Relaxed crystal structures

EuPSe3 (P21/c), relaxed in PBE:
{"group": "P2_1/c", "cell": {"a": 7.027, "b": 7.819, "c": 11.827, "beta": 124.51}, "sites": [["Eu", "4e", 0.2142, 0.1148, 0.2517], ["P", "4e", 0.1271, 0.6054, 0.0644], ["Se", "4e", 0.1003, 0.1926, 0.9417], ["Se", "4e", 0.2767, 0.6976, 0.9526], ["Se", "4e", 0.3812, 0.0078, 0.7681]]}

EuSe (Fm-3m), relaxed in PBE:
{"group": "Fm-3m", "cell": {"a": 6.11}, "sites": [["Eu", "4a", 0, 0, 0], ["Se", "4b", 0.5, 0.5, 0.5]]}

Eu3(PO4)2 (R-3m), relaxed in PBE:
{"group": "R-3m", "cell": {"a": 6.417, "c": 32.801}, "sites": [["Eu", "3a", 0, 0, 0], ["Eu", "6c", 0, 0, 0.2692], ["P", "6c", 0, 0, 0.3862], ["O", "6c", 0, 0, 0.3384], ["O", "18h", 0.1316, -0.1316, 0.4015]]}

Eu3(PO4)2 (R-3m), relaxed in PBE:
{"group": "R-3m", "cell": {"a": 5.452, "c": 19.971}, "sites": [["Eu", "3a", 0, 0, 0], ["Eu", "6c", 0, 0, 0.2065], ["P", "6c", 0, 0, 0.4062], ["O", "6c", 0, 0, 0.3289], ["O", "18h", -0.1559, 0.1559, 0.4328]]}

EuSe2 (I4/mcm), relaxed in PBE:
{"group": "I4/mcm", "cell": {"a": 6.372, "c": 7.722}, "sites": [["Eu", "4a", 0, 0, 0.25], ["Se", "8h", 0.139, 0.639, 0]]}

Eu2SeF2 (P-3m1), relaxed in PBE:
{"group": "P-3m1", "cell": {"a": 4.21, "c": 7.038}, "sites": [["Eu", "2d", "1/3", "2/3", 0.2614], ["F", "2d", "1/3", "2/3", 0.6166], ["Se", "1a", 0, 0, 0]]}

Eu3SeF4 (R-3m), relaxed in PBE:
{"group": "R-3m", "cell": {"a": 4.187, "c": 31.329}, "sites": [["Eu", "3a", 0, 0, 0], ["Eu", "6c", 0, 0, 0.2256], ["F", "6c", 0, 0, 0.0802], ["F", "6c", 0, 0, 0.3066], ["Se", "3b", 0, 0, 0.5]]}

Gd7P3Se6 (P-31m), relaxed in PBE:
{"group": "P-31m", "cell": {"a": 7.123, "c": 10.09}, "sites": [["Gd", "1a", 0, 0, 0], ["Gd", "6k", 0.6656, 0, 0.3356], ["Se", "6k", 0.3261, 0, 0.1728], ["P", "1b", 0, 0, 0.5], ["P", "2d", "1/3", "2/3", 0.5]]}

Gd3PSe3 (R3c), relaxed in PBE:
{"group": "R3c", "cell": {"a": 12.405, "c": 7.457}, "sites": [["Gd", "18b", 0.8419, 0.0388, 0.4167], ["P", "6a", 0, 0, 0.1522], ["Se", "18b", 0.8815, 0.2612, 0.6169]]}

Gd5P3Se3 (Pmmm), relaxed in PBE:
{"group": "Pmmm", "cell": {"a": 4.093, "b": 5.752, "c": 12.329}, "sites": [["Se", "1e", 0, 0.5, 0], ["Gd", "2t", 0.5, 0.5, 0.1662], ["Se", "2s", 0.5, 0, 0.1741], ["Gd", "2q", 0, 0, 0.3366], ["P", "2r", 0, 0.5, 0.3332], ["Gd", "1h", 0.5, 0.5, 0.5], ["P", "1d", 0.5, 0, 0.5]]}

Gd4P2Se3 (Immm), relaxed in PBE:
{"group": "Immm", "cell": {"a": 4.104, "b": 5.757, "c": 20.69}, "sites": [["Se", "2d", 0.5, 0, 0.5], ["Gd", "4i", 0, 0, 0.4008], ["Se", "4j", 0.5, 0, 0.1067], ["Gd", "4i", 0, 0, 0.2029], ["P", "4j", 0.5, 0, 0.3025]]}

Eu2PCl (R-3m), relaxed in PBE:
{"group": "R-3m", "cell": {"a": 4.254, "c": 20.825}, "sites": [["Eu", "6c", 0, 0, 0.259], ["P", "3a", 0, 0, 0], ["Cl", "3b", 0, 0, 0.5]]}

Eu2H2Se (P-3m1), relaxed in PBE:
{"group": "P-3m1", "cell": {"a": 4.132, "c": 6.801}, "sites": [["Eu", "2d", "1/3", "2/3", 0.2707], ["H", "2d", "1/3", "2/3", 0.6221], ["Se", "1a", 0, 0, 0]]}
